Relaxed structures from a DFT study of Cl substituting for Al at the (112)[1-10] symmetric tilt grain boundary in θ-CuAl2

They can include metastable forms and reference structures, such as a clean host or a free molecule. Learned potentials proposed many of the starting structures, and made any amorphous part.

A periodic cell (91 Al, 1 Cl and 46 Cu atoms), relaxed in r2SCAN with the first 26 atoms held:
138
Lattice="8.4873 4.8752 0 0 9.7504 0 0 0 24.1337" pbc="T T T"
Cu 2.206 10.492 0.028
Al 5.259 6.214 0.235
Cu 5.397 8.657 0.212
Al 5.373 11.349 0.301
Al 1.018 3.475 0.866
Al 1.043 8.431 1.056
Cu 7.33 7.245 1.544
Cu 3.241 7.186 1.645
Cu 7.439 12.091 1.563
Cu 3.236 2.311 1.651
Al 3.938 4.649 1.85
Al 6.684 4.675 1.794
Al 3.839 9.618 1.832
Al 6.823 9.653 1.849
Cu 1.075 7.252 22.241
Cu 5.279 7.357 22.188
Al 4.603 9.841 22.171
Cu 5.276 12.266 22.185
Cu 1.073 2.346 22.286
Al 7.438 8.477 22.813
Al 7.352 13.242 23.09
Al 3.236 3.047 23.456
Al 3.141 7.976 23.458
Al 8.261 5.855 23.911
Al 8.46 10.733 23.936
Cu 2.489 5.522 24.067
Al 1.099 1.107 2.403
Al 1.144 5.879 2.387
Al 5.331 7.293 3.082
Al 5.354 12.117 3.07
Cu 7.469 6.033 3.735
Al 2.434 3.527 3.823
Cu 3.25 6 3.816
Al 2.457 8.403 3.829
Al 8.272 8.421 3.767
Cu 3.236 10.892 3.829
Cu 7.513 10.923 3.786
Al 8.278 13.316 3.752
Al 5.372 4.717 4.434
Al 5.37 9.61 4.451
Al 1.12 1.21 5.212
Al 1.141 6.076 5.213
Cu 7.503 4.819 5.821
Al 6.742 7.266 5.843
Cu 7.502 9.694 5.84
Al 4.027 2.367 5.888
Cu 3.258 4.798 5.893
Al 4.022 7.246 5.883
Cu 3.257 9.686 5.894
Al 6.74 12.133 5.853
Al 1.141 3.555 6.518
Al 1.145 8.425 6.498
Al 5.404 4.83 7.241
Al 5.389 9.798 7.278
Al 8.312 6.061 7.877
Cu 7.516 8.523 7.919
Al 8.334 10.992 7.903
Cu 7.534 13.344 7.909
Cu 3.285 3.616 7.985
Al 2.519 6.063 7.994
Cu 3.279 8.482 7.975
Al 2.49 10.942 7.981
Al 5.396 7.202 8.473
Al 5.405 12.124 8.623
Al 1.187 3.768 9.312
Al 1.147 8.674 9.278
Al 6.742 4.894 9.835
Al 6.81 9.885 9.847
Cu 7.699 7.279 9.946
Al 3.978 9.708 10.031
Cu 3.259 2.385 10.088
Al 4.017 4.846 10.121
Cu 3.242 7.286 10.093
Cu 7.491 12.255 10.192
Al 1.135 6.168 10.73
Al 1.25 1.406 11.055
Al 5.256 11.662 11.36
Cl 6.064 7.025 11.538
Al 0.069 3.95 11.807
Al 0.27 8.83 11.801
Cu 5.978 9.397 12.128
Cu 6.377 3.995 12.165
Al 3.113 3.328 12.346
Cu 3.157 5.999 12.278
Al 3.117 8.435 12.294
Al 7.502 11.241 12.84
Al 7.367 6.134 13.356
Cu 0.969 2.566 13.597
Cu 1.103 7.435 13.643
Cu 5.196 12.284 13.742
Cu 5.106 7.477 13.801
Al 1.631 5.018 13.881
Al 4.611 4.99 13.943
Al 1.736 9.987 13.892
Al 4.423 9.978 13.984
Al 7.3 8.798 14.441
Al 7.336 13.439 14.538
Al 3.085 2.531 15.123
Al 3.092 7.349 15.2
Cu 0.952 3.729 15.841
Al 0.195 6.211 15.849
Cu 0.977 8.611 15.838
Al 0.199 1.334 15.888
Cu 5.217 3.727 15.941
Al 6.005 6.229 15.917
Cu 5.212 8.642 15.934
Al 6.01 11.097 15.923
Al 3.102 5.019 16.537
Al 3.093 9.922 16.555
Al 7.342 8.551 17.287
Al 7.35 13.416 17.326
Al 1.756 2.49 17.937
Cu 0.986 4.922 17.928
Al 1.75 7.361 17.931
Cu 0.978 9.798 17.934
Cu 5.225 4.947 17.995
Al 4.45 7.388 17.994
Cu 5.228 9.831 18.008
Al 4.444 12.258 17.992
Al 7.357 6.205 18.604
Al 7.364 11.064 18.61
Al 3.109 4.852 19.376
Al 3.104 9.739 19.372
Cu 0.987 1.244 20.024
Al 0.19 3.621 19.995
Cu 0.99 6.117 20.014
Al 0.202 8.503 20.013
Al 6.023 3.688 20.061
Cu 5.243 6.154 20.065
Al 6.018 8.569 20.073
Cu 5.243 11.019 20.082
Al 3.116 2.509 20.7
Al 3.12 7.392 20.685
Al 7.372 5.937 21.386
Al 7.388 10.931 21.406
Al 1.724 4.748 21.91
Al 1.755 9.658 21.924
Al 4.534 4.931 22.088

A slab (91 Al, 1 Cl and 46 Cu atoms), relaxed in r2SCAN with the first 26 atoms held:
138
Lattice="8.4873 4.8752 0 0 9.7504 0 0 0 36.73" pbc="T T F"
Al 4.653 9.861 16.33
Cu 5.326 12.283 16.344
Cu 1.134 2.365 16.442
Cu 1.128 7.278 16.404
Cu 5.34 7.372 16.353
Al 7.498 8.501 16.944
Al 7.402 13.268 17.236
Al 3.289 3.054 17.622
Al 3.202 7.982 17.62
Al 0.022 5.878 18.091
Al 8.321 5.877 18.073
Cu 2.542 5.522 18.235
Cu 2.274 10.495 18.33
Al 5.314 6.227 18.544
Cu 5.461 8.673 18.502
Al 5.428 11.358 18.605
Al 1.071 3.484 19.176
Al 1.094 8.432 19.334
Cu 7.394 7.242 19.864
Cu 7.496 12.094 19.878
Cu 3.29 2.313 19.969
Cu 3.291 7.186 19.957
Al 6.75 4.679 20.083
Al 3.899 9.619 20.14
Al 6.899 9.654 20.135
Al 3.986 4.658 20.159
Al 3.207 8.314 6.542
Al 3.201 3.48 6.974
Cu 3.199 6.042 7.179
Al 7.556 6.229 7.539
Al 7.324 11.101 7.54
Al 1.129 4.961 7.659
Al 5.26 4.967 7.688
Cu 1.133 7.434 7.79
Cu 5.27 7.442 7.804
Cu 1.138 2.537 7.918
Cu 5.265 12.293 7.929
Al 1.75 9.944 7.954
Al 4.641 9.949 7.977
Al 7.391 8.646 8.604
Al 7.492 13.519 8.594
Al 3.204 7.393 9.348
Al 3.204 2.399 9.468
Cu 1.094 3.787 10.004
Cu 5.312 3.795 10.023
Al 0.334 6.22 10.022
Al 6.065 6.236 10.044
Cu 1.068 8.615 10.009
Cu 5.326 8.625 10.041
Al 0.316 1.346 10.061
Al 6.084 11.108 10.081
Al 3.201 5.055 10.68
Al 3.195 9.832 10.71
Al 7.441 8.578 11.435
Al 7.438 13.452 11.434
Al 1.838 2.512 12.095
Cu 1.076 4.946 12.102
Cu 5.318 4.961 12.13
Al 1.842 7.388 12.086
Al 4.543 7.404 12.113
Cu 1.065 9.82 12.105
Cu 5.322 9.841 12.147
Al 4.558 12.284 12.119
Al 7.44 6.227 12.746
Al 7.441 11.099 12.753
Al 3.197 4.882 13.523
Al 3.191 9.728 13.518
Cu 1.067 1.268 14.18
Al 0.258 3.644 14.151
Al 6.098 3.705 14.209
Cu 1.061 6.145 14.174
Cu 5.325 6.173 14.212
Al 0.271 8.526 14.163
Al 6.087 8.587 14.227
Cu 5.316 11.037 14.23
Al 3.188 2.526 14.852
Al 3.193 7.406 14.863
Al 7.443 5.95 15.543
Al 7.453 10.954 15.558
Al 1.783 4.774 16.07
Al 1.817 9.681 16.084
Al 4.602 4.946 16.241
Al 1.141 1.105 20.703
Al 1.18 5.893 20.693
Al 5.377 7.302 21.39
Al 5.402 12.121 21.384
Cu 7.508 6.045 22.032
Al 2.458 3.539 22.128
Cu 3.273 6.02 22.128
Al 2.49 8.42 22.137
Al 8.294 8.428 22.104
Cu 7.545 10.923 22.108
Al 8.315 13.327 22.063
Cu 3.271 10.901 22.15
Al 5.393 4.74 22.715
Al 5.402 9.605 22.786
Al 1.141 1.232 23.528
Al 1.148 6.106 23.546
Cu 7.53 4.843 24.108
Al 6.729 12.143 24.146
Al 4.004 2.396 24.237
Cu 3.221 4.809 24.197
Al 4.025 7.267 24.227
Al 6.761 7.267 24.18
Cu 3.286 9.702 24.217
Cu 7.512 9.699 24.188
Al 1.12 3.56 24.903
Al 1.174 8.468 24.867
Al 5.352 4.886 25.431
Al 5.402 9.807 25.651
Al 8.373 6.101 26.22
Cu 7.537 13.342 26.165
Cu 3.22 3.635 26.327
Al 2.46 6.107 26.275
Cu 3.276 8.509 26.33
Cu 7.482 8.49 26.306
Al 2.583 10.955 26.336
Al 8.219 10.975 26.257
Al 5.336 7.244 26.897
Al 5.362 12.154 26.973
Al 1.057 8.567 27.705
Al 1.092 3.563 27.779
Al 6.455 4.965 27.76
Al 3.445 4.808 28.549
Cu 3.281 7.238 28.506
Cu 7.376 7.182 28.49
Al 7.228 9.725 28.483
Cu 7.395 12.271 28.539
Cu 3.316 2.363 28.554
Al 3.362 9.679 28.613
Al 1.073 6.118 28.751
Al 1.055 1.202 28.985
Cu 5.334 8.515 29.29
Cu 5.363 3.692 29.482
Al 5.334 6.192 29.848
Al 5.327 11.027 29.853
Al 7.593 4.657 30.123
Cl 5.407 10.847 31.983

A slab (92 Al and 46 Cu atoms), relaxed in r2SCAN with the first 26 atoms held:
138
Lattice="8.4873 4.8752 0 0 9.7504 0 0 0 36.73" pbc="T T F"
Al 4.653 9.861 16.33
Cu 5.326 12.283 16.344
Cu 1.134 2.365 16.442
Cu 1.128 7.278 16.404
Cu 5.34 7.372 16.353
Al 7.498 8.501 16.944
Al 7.402 13.268 17.236
Al 3.289 3.054 17.622
Al 3.202 7.982 17.62
Al 0.022 5.878 18.091
Al 8.321 5.877 18.073
Cu 2.542 5.522 18.235
Cu 2.274 10.495 18.33
Al 5.314 6.227 18.544
Cu 5.461 8.673 18.502
Al 5.428 11.358 18.605
Al 1.071 3.484 19.176
Al 1.094 8.432 19.334
Cu 7.394 7.242 19.864
Cu 7.496 12.094 19.878
Cu 3.29 2.313 19.969
Cu 3.291 7.186 19.957
Al 6.75 4.679 20.083
Al 3.899 9.619 20.14
Al 6.899 9.654 20.135
Al 3.986 4.658 20.159
Al 3.204 8.314 6.544
Al 3.199 3.479 6.972
Cu 3.197 6.041 7.177
Al 7.554 6.228 7.543
Al 7.321 11.1 7.539
Al 1.127 4.961 7.66
Al 5.257 4.967 7.691
Cu 1.132 7.434 7.793
Cu 5.268 7.441 7.807
Cu 1.136 2.537 7.921
Cu 5.262 12.293 7.931
Al 1.747 9.944 7.955
Al 4.64 9.948 7.977
Al 7.389 8.646 8.604
Al 7.489 13.517 8.595
Al 3.202 7.391 9.35
Al 3.203 2.4 9.469
Cu 1.092 3.788 10.005
Cu 5.311 3.795 10.025
Al 0.332 6.22 10.023
Al 6.063 6.237 10.046
Cu 1.067 8.615 10.01
Cu 5.324 8.625 10.04
Al 0.315 1.346 10.063
Al 6.083 11.109 10.081
Al 3.2 5.055 10.684
Al 3.193 9.832 10.71
Al 7.439 8.579 11.437
Al 7.437 13.453 11.434
Al 1.838 2.513 12.096
Cu 1.074 4.946 12.103
Cu 5.317 4.961 12.132
Al 1.841 7.389 12.088
Al 4.541 7.404 12.113
Cu 1.064 9.821 12.106
Cu 5.32 9.842 12.146
Al 4.558 12.284 12.12
Al 7.439 6.227 12.747
Al 7.44 11.1 12.753
Al 3.195 4.883 13.524
Al 3.191 9.728 13.519
Cu 1.065 1.269 14.181
Al 0.256 3.646 14.15
Al 6.098 3.705 14.21
Cu 1.058 6.145 14.176
Cu 5.323 6.173 14.213
Al 0.271 8.527 14.165
Al 6.086 8.587 14.225
Cu 5.315 11.037 14.23
Al 3.188 2.527 14.853
Al 3.192 7.407 14.863
Al 7.441 5.949 15.544
Al 7.451 10.95 15.56
Al 1.78 4.774 16.072
Al 1.819 9.681 16.082
Al 4.601 4.947 16.241
Al 1.138 1.107 20.706
Al 1.183 5.894 20.692
Al 5.375 7.284 21.399
Al 5.404 12.126 21.382
Cu 7.506 6.041 22.047
Al 2.473 3.539 22.144
Cu 3.275 6.009 22.138
Al 2.487 8.411 22.127
Al 8.308 8.424 22.099
Cu 3.268 10.903 22.136
Cu 7.551 10.929 22.107
Al 8.308 13.331 22.069
Al 5.409 9.609 22.727
Al 5.394 4.731 22.751
Al 1.145 1.234 23.537
Al 1.17 6.099 23.554
Cu 7.525 4.841 24.132
Cu 3.261 4.795 24.229
Al 4.045 7.259 24.206
Al 6.781 7.27 24.201
Cu 3.269 9.698 24.188
Cu 7.565 9.694 24.174
Al 6.726 12.14 24.163
Al 3.997 2.38 24.259
Al 1.175 3.545 24.933
Al 1.168 8.479 24.885
Al 5.444 9.801 25.434
Al 5.378 4.905 25.525
Al 8.407 6.111 26.222
Al 8.342 11.005 26.228
Cu 7.522 13.343 26.198
Al 2.554 6.093 26.313
Cu 3.266 8.467 26.274
Cu 7.544 8.511 26.31
Cu 3.275 3.613 26.391
Al 2.632 10.899 26.448
Al 5.372 7.29 26.963
Al 5.417 12.142 27.039
Al 1.097 8.66 27.715
Cu 4.72 9.817 27.702
Al 1.14 3.611 27.815
Al 6.595 5 27.889
Al 7.221 9.811 28.437
Cu 7.363 7.3 28.534
Cu 3.332 2.318 28.63
Al 3.541 4.867 28.571
Cu 3.354 7.399 28.554
Cu 7.492 12.316 28.583
Al 1.151 6.176 28.755
Al 0.94 1.285 29.077
Al 3.027 9.667 29.493
Cu 5.421 3.703 29.6
Al 5.394 8.546 29.898
Al 5.364 11.121 29.878
Al 5.466 6.066 30.06
Al 7.735 4.476 30.27

A slab (91 Al, 1 Cl and 46 Cu atoms), relaxed in r2SCAN with the first 26 atoms held:
138
Lattice="8.4873 4.8752 0 0 9.7504 0 0 0 36.73" pbc="T T F"
Al 4.653 9.861 16.33
Cu 5.326 12.283 16.344
Cu 1.134 2.365 16.442
Cu 1.128 7.278 16.404
Cu 5.34 7.372 16.353
Al 7.498 8.501 16.944
Al 7.402 13.268 17.236
Al 3.289 3.054 17.622
Al 3.202 7.982 17.62
Al 0.022 5.878 18.091
Al 8.321 5.877 18.073
Cu 2.542 5.522 18.235
Cu 2.274 10.495 18.33
Al 5.314 6.227 18.544
Cu 5.461 8.673 18.502
Al 5.428 11.358 18.605
Al 1.071 3.484 19.176
Al 1.094 8.432 19.334
Cu 7.394 7.242 19.864
Cu 7.496 12.094 19.878
Cu 3.29 2.313 19.969
Cu 3.291 7.186 19.957
Al 6.75 4.679 20.083
Al 3.899 9.619 20.14
Al 6.899 9.654 20.135
Al 3.986 4.658 20.159
Al 3.207 8.314 6.542
Al 3.201 3.479 6.974
Cu 3.199 6.042 7.181
Al 7.556 6.23 7.541
Al 7.324 11.101 7.539
Al 1.129 4.961 7.657
Al 5.259 4.968 7.691
Cu 1.134 7.435 7.791
Cu 5.271 7.442 7.805
Cu 1.138 2.538 7.918
Cu 5.265 12.294 7.93
Al 1.751 9.945 7.954
Al 4.642 9.949 7.976
Al 7.391 8.647 8.604
Al 7.492 13.519 8.594
Al 3.204 7.396 9.349
Al 3.205 2.4 9.469
Cu 1.095 3.789 10.003
Cu 5.314 3.795 10.025
Al 0.334 6.221 10.021
Al 6.066 6.237 10.045
Cu 1.069 8.616 10.008
Cu 5.327 8.626 10.041
Al 0.317 1.347 10.062
Al 6.085 11.108 10.081
Al 3.203 5.056 10.679
Al 3.196 9.833 10.71
Al 7.442 8.58 11.435
Al 7.439 13.453 11.435
Al 1.839 2.514 12.095
Cu 1.077 4.947 12.1
Cu 5.319 4.962 12.13
Al 1.843 7.389 12.086
Al 4.543 7.405 12.113
Cu 1.066 9.822 12.105
Cu 5.323 9.841 12.148
Al 4.559 12.285 12.12
Al 7.441 6.228 12.746
Al 7.442 11.098 12.753
Al 3.198 4.881 13.523
Al 3.192 9.728 13.518
Al 0.258 3.646 14.148
Cu 1.067 1.269 14.181
Al 6.099 3.705 14.209
Cu 1.062 6.145 14.174
Cu 5.326 6.172 14.212
Al 0.272 8.527 14.162
Al 6.088 8.587 14.228
Cu 5.316 11.038 14.231
Al 3.188 2.526 14.852
Al 3.194 7.406 14.863
Al 7.443 5.95 15.543
Al 7.454 10.952 15.558
Al 1.781 4.774 16.07
Al 1.818 9.681 16.083
Al 4.602 4.946 16.241
Al 1.141 1.103 20.706
Al 1.179 5.895 20.693
Al 5.376 7.302 21.392
Al 5.403 12.12 21.379
Cu 7.506 6.045 22.042
Al 2.458 3.538 22.125
Cu 3.275 6.022 22.121
Al 2.489 8.421 22.132
Al 8.293 8.428 22.102
Cu 7.545 10.924 22.106
Al 8.313 13.329 22.065
Cu 3.271 10.899 22.152
Al 5.396 4.733 22.719
Al 5.402 9.607 22.783
Al 1.143 1.238 23.533
Al 1.15 6.104 23.547
Cu 7.534 4.847 24.121
Al 4.008 2.398 24.234
Cu 3.233 4.812 24.181
Al 4.022 7.264 24.224
Al 6.766 7.277 24.196
Cu 3.279 9.699 24.219
Cu 7.515 9.697 24.184
Al 6.741 12.14 24.153
Al 1.124 3.581 24.912
Al 1.179 8.453 24.872
Al 5.353 4.897 25.442
Al 5.405 9.782 25.621
Al 8.364 6.112 26.228
Cu 7.552 13.344 26.168
Cu 3.216 3.646 26.313
Al 2.462 6.106 26.28
Cu 3.283 8.512 26.329
Cu 7.501 8.522 26.328
Al 2.562 10.955 26.328
Al 8.252 10.973 26.27
Al 5.351 7.245 26.903
Al 5.364 12.178 26.89
Al 1.08 8.423 27.732
Al 1.137 3.658 27.831
Al 6.461 4.941 27.789
Cu 3.299 2.373 28.521
Al 3.523 4.824 28.506
Cu 3.299 7.233 28.48
Cu 7.382 7.192 28.474
Cu 7.412 12.257 28.492
Al 7.376 9.717 28.558
Al 3.312 9.656 28.652
Al 1.035 1.194 28.91
Al 1.139 6.173 29.295
Cu 5.369 8.563 29.264
Al 5.362 11.076 29.501
Cu 5.394 3.715 29.595
Al 5.361 6.226 29.856
Al 7.649 4.609 30.135
Cl 1.128 6.223 31.446

A slab (92 Al and 46 Cu atoms), relaxed in r2SCAN with the first 26 atoms held:
138
Lattice="8.4873 4.8752 0 0 9.7504 0 0 0 36.73" pbc="T T F"
Al 4.653 9.861 16.33
Cu 5.326 12.283 16.344
Cu 1.134 2.365 16.442
Cu 1.128 7.278 16.404
Cu 5.34 7.372 16.353
Al 7.498 8.501 16.944
Al 7.402 13.268 17.236
Al 3.289 3.054 17.622
Al 3.202 7.982 17.62
Al 0.022 5.878 18.091
Al 8.321 5.877 18.073
Cu 2.542 5.522 18.235
Cu 2.274 10.495 18.33
Al 5.314 6.227 18.544
Cu 5.461 8.673 18.502
Al 5.428 11.358 18.605
Al 1.071 3.484 19.176
Al 1.094 8.432 19.334
Cu 7.394 7.242 19.864
Cu 7.496 12.094 19.878
Cu 3.29 2.313 19.969
Cu 3.291 7.186 19.957
Al 6.75 4.679 20.083
Al 3.899 9.619 20.14
Al 6.899 9.654 20.135
Al 3.986 4.658 20.159
Al 3.205 8.313 6.546
Al 3.201 3.479 6.976
Cu 3.199 6.04 7.183
Al 7.556 6.229 7.541
Al 7.324 11.1 7.54
Al 1.128 4.96 7.659
Al 5.261 4.966 7.688
Cu 1.134 7.434 7.792
Cu 5.27 7.441 7.805
Cu 1.137 2.537 7.919
Cu 5.265 12.292 7.93
Al 1.75 9.944 7.956
Al 4.642 9.948 7.977
Al 7.391 8.646 8.604
Al 7.492 13.518 8.594
Al 3.203 7.392 9.352
Al 3.205 2.398 9.47
Cu 1.094 3.787 10.005
Cu 5.313 3.794 10.024
Al 0.334 6.22 10.022
Al 6.065 6.236 10.044
Cu 1.068 8.614 10.009
Cu 5.326 8.625 10.04
Al 0.316 1.346 10.063
Al 6.085 11.107 10.081
Al 3.202 5.054 10.681
Al 3.195 9.832 10.71
Al 7.44 8.578 11.436
Al 7.439 13.451 11.436
Al 1.839 2.512 12.096
Cu 1.076 4.946 12.102
Cu 5.318 4.961 12.13
Al 1.842 7.388 12.087
Al 4.543 7.404 12.113
Cu 1.065 9.82 12.105
Cu 5.322 9.84 12.146
Al 4.559 12.284 12.119
Al 7.44 6.227 12.748
Al 7.441 11.098 12.753
Al 3.197 4.882 13.523
Al 3.191 9.727 13.518
Cu 1.067 1.268 14.181
Al 0.256 3.645 14.15
Al 6.098 3.704 14.209
Cu 1.06 6.144 14.175
Cu 5.325 6.171 14.212
Al 0.271 8.527 14.164
Al 6.087 8.586 14.226
Cu 5.314 11.037 14.23
Al 3.187 2.525 14.852
Al 3.193 7.406 14.862
Al 7.442 5.949 15.543
Al 7.452 10.953 15.558
Al 1.779 4.774 16.072
Al 1.817 9.681 16.084
Al 4.598 4.946 16.24
Al 1.142 1.104 20.706
Al 1.18 5.895 20.693
Al 5.375 7.302 21.389
Al 5.404 12.124 21.39
Cu 7.506 6.048 22.042
Al 2.456 3.538 22.129
Cu 3.269 6.021 22.123
Al 2.495 8.421 22.138
Al 8.291 8.431 22.106
Cu 7.547 10.923 22.105
Al 8.318 13.329 22.058
Cu 3.273 10.899 22.151
Al 5.388 4.748 22.728
Al 5.404 9.602 22.787
Al 1.151 1.248 23.531
Al 1.151 6.099 23.552
Cu 7.534 4.854 24.11
Al 6.727 12.139 24.132
Al 4.006 2.399 24.241
Cu 3.238 4.81 24.19
Al 4.032 7.259 24.23
Al 6.763 7.282 24.195
Cu 3.29 9.697 24.221
Cu 7.523 9.706 24.194
Al 1.193 8.459 24.849
Al 1.127 3.587 24.931
Al 5.351 4.91 25.472
Al 5.413 9.789 25.629
Cu 7.54 13.36 26.112
Al 8.38 6.13 26.215
Cu 3.218 3.644 26.33
Al 2.516 6.103 26.313
Cu 3.305 8.504 26.347
Cu 7.494 8.519 26.334
Al 2.585 10.949 26.333
Al 8.285 10.973 26.268
Al 5.341 12.171 26.94
Al 5.365 7.226 26.956
Al 1.096 8.509 27.658
Al 1.131 3.659 27.829
Al 6.556 4.934 27.828
Cu 7.427 12.296 28.301
Cu 3.31 2.371 28.549
Al 3.572 4.804 28.535
Cu 7.403 7.214 28.51
Cu 3.315 7.226 28.553
Al 3.351 9.658 28.639
Al 7.329 9.752 28.583
Al 1.065 1.201 28.896
Al 1.119 6.181 29.082
Cu 5.372 8.553 29.324
Cu 5.488 3.681 29.625
Al 5.31 11.04 29.711
Al 5.397 6.216 29.879
Al 7.719 4.733 30.269
Al 7.574 11.87 30.776

A slab (91 Al, 1 Cl and 46 Cu atoms), relaxed in r2SCAN with the first 26 atoms held:
138
Lattice="8.4873 4.8752 0 0 9.7504 0 0 0 36.73" pbc="T T F"
Al 4.653 9.861 16.33
Cu 5.326 12.283 16.344
Cu 1.134 2.365 16.442
Cu 1.128 7.278 16.404
Cu 5.34 7.372 16.353
Al 7.498 8.501 16.944
Al 7.402 13.268 17.236
Al 3.289 3.054 17.622
Al 3.202 7.982 17.62
Al 0.022 5.878 18.091
Al 8.321 5.877 18.073
Cu 2.542 5.522 18.235
Cu 2.274 10.495 18.33
Al 5.314 6.227 18.544
Cu 5.461 8.673 18.502
Al 5.428 11.358 18.605
Al 1.071 3.484 19.176
Al 1.094 8.432 19.334
Cu 7.394 7.242 19.864
Cu 7.496 12.094 19.878
Cu 3.29 2.313 19.969
Cu 3.291 7.186 19.957
Al 6.75 4.679 20.083
Al 3.899 9.619 20.14
Al 6.899 9.654 20.135
Al 3.986 4.658 20.159
Al 3.204 8.313 6.541
Al 3.199 3.478 6.972
Cu 3.197 6.04 7.174
Al 7.554 6.228 7.543
Al 7.321 11.099 7.537
Al 1.127 4.96 7.656
Al 5.256 4.966 7.693
Cu 1.131 7.433 7.79
Cu 5.269 7.441 7.804
Cu 1.136 2.537 7.918
Cu 5.262 12.292 7.931
Al 1.749 9.943 7.953
Al 4.641 9.947 7.976
Al 7.389 8.646 8.603
Al 7.49 13.516 8.595
Al 3.203 7.39 9.347
Al 3.203 2.399 9.468
Cu 1.093 3.788 10.002
Cu 5.312 3.793 10.026
Al 0.333 6.22 10.02
Al 6.064 6.236 10.046
Cu 1.069 8.613 10.009
Cu 5.325 8.624 10.04
Al 0.315 1.345 10.062
Al 6.084 11.106 10.08
Al 3.201 5.056 10.681
Al 3.195 9.83 10.708
Al 7.44 8.576 11.436
Al 7.439 13.452 11.434
Al 1.838 2.513 12.093
Cu 1.074 4.945 12.1
Cu 5.318 4.96 12.132
Al 1.842 7.387 12.087
Al 4.542 7.402 12.114
Cu 1.067 9.82 12.105
Cu 5.322 9.84 12.146
Al 4.558 12.283 12.12
Al 7.441 6.225 12.747
Al 7.44 11.098 12.753
Al 3.195 4.883 13.522
Al 3.192 9.725 13.52
Al 0.258 3.645 14.148
Cu 1.069 1.268 14.18
Al 6.1 3.705 14.213
Cu 1.058 6.144 14.173
Cu 5.325 6.171 14.214
Al 0.273 8.525 14.163
Al 6.087 8.586 14.226
Cu 5.314 11.036 14.229
Al 3.189 2.527 14.854
Al 3.192 7.402 14.862
Al 7.444 5.956 15.54
Al 7.452 10.95 15.56
Al 1.782 4.775 16.069
Al 1.815 9.68 16.085
Al 4.601 4.947 16.245
Al 1.137 1.1 20.706
Al 1.184 5.896 20.689
Al 5.378 7.286 21.387
Al 5.402 12.144 21.381
Al 2.464 3.549 22.134
Cu 3.277 6.021 22.13
Cu 7.504 6.033 22.061
Al 2.476 8.418 22.132
Al 8.304 8.428 22.081
Cu 3.269 10.911 22.144
Cu 7.548 10.944 22.087
Al 8.307 13.336 22.092
Al 5.403 9.616 22.711
Al 5.393 4.742 22.784
Al 1.129 1.223 23.529
Al 1.159 6.132 23.532
Al 6.751 7.272 24.15
Cu 7.543 9.722 24.134
Al 4.016 2.405 24.227
Cu 3.266 4.832 24.213
Cu 7.512 4.832 24.179
Al 4.033 7.281 24.223
Cu 3.23 9.696 24.194
Al 6.742 12.164 24.179
Al 1.174 3.573 24.874
Al 1.129 8.46 24.944
Al 5.365 9.789 25.423
Al 5.384 4.916 25.626
Cu 7.549 8.471 26.182
Al 8.334 11.023 26.2
Cu 3.266 3.641 26.328
Al 2.578 6.131 26.305
Al 8.232 6.079 26.271
Cu 3.269 8.532 26.311
Al 2.484 10.97 26.275
Cu 7.46 13.383 26.303
Al 5.349 7.298 26.909
Al 5.358 12.153 26.93
Al 1.071 3.643 27.71
Al 6.41 9.835 27.771
Cu 3.309 2.372 28.499
Al 7.386 4.763 28.524
Cu 7.412 7.396 28.497
Al 3.464 9.665 28.532
Al 3.352 4.801 28.606
Cu 3.27 7.269 28.585
Cu 7.385 12.06 28.556
Al 1.054 6.099 28.694
Al 1.12 1.247 28.759
Cu 5.357 3.683 29.319
Al 5.396 6.186 29.498
Cu 5.401 8.582 29.591
Al 1.163 8.491 29.689
Al 5.322 11.087 29.859
Al 7.653 9.573 30.067
Cl 1.106 8.527 31.825
